Relaxed point defects in HfMgAs2 (P-3m1)

Each is one defect in a periodic cell, named by the atoms that it adds and removes. Nearby atoms may have rearranged, and its site needn't be the most stable one. Unless it was free, the lattice is the bulk crystal's, which may come from another functional.

One interstitial H atom (As16HHf8Mg8), relaxed in r2SCAN with the lattice free:
33
Lattice="3.8119 6.6025 0 0 0 13.1131 0 -13.2049 -13.1131" pbc="T T T"
As 0.001 -8.802 -8.133
As 1.902 -5.51 -8.133
Hf 0.001 -13.191 -6.536
Hf 1.891 -9.918 -6.536
Hf 0.001 -6.607 -6.542
Hf 1.923 -3.316 -6.536
As 0.001 -11.009 -4.917
As 1.909 -7.709 -4.948
Mg 0.001 -6.607 -3.295
Mg 1.842 -3.269 -3.238
As 0.001 -8.756 -1.654
As 1.862 -5.533 -1.654
As 1.952 1.07 -1.654
As 0.001 -2.206 -1.493
H 0.001 -11.009 -0.531
Hf 0.001 -13.043 -0.01
Hf 1.763 -9.992 -0.01
Hf 0.001 -6.607 0.013
Hf 2.051 -3.389 -0.01
As 1.917 -7.714 1.575
As 0.001 -4.395 1.575
As 1.897 -1.111 1.575
As 0.001 -11.009 1.871
Mg 0.001 -6.607 3.245
Mg 1.859 -3.278 3.292
Mg 0.001 -0.061 3.292
Mg 1.955 3.324 3.292
As 0.001 -2.206 5
As 1.912 1.093 4.98
As 0.001 -4.404 8.165
As 1.905 -1.107 8.165
Mg 0.001 -0.079 9.875
Mg 1.972 3.334 9.875
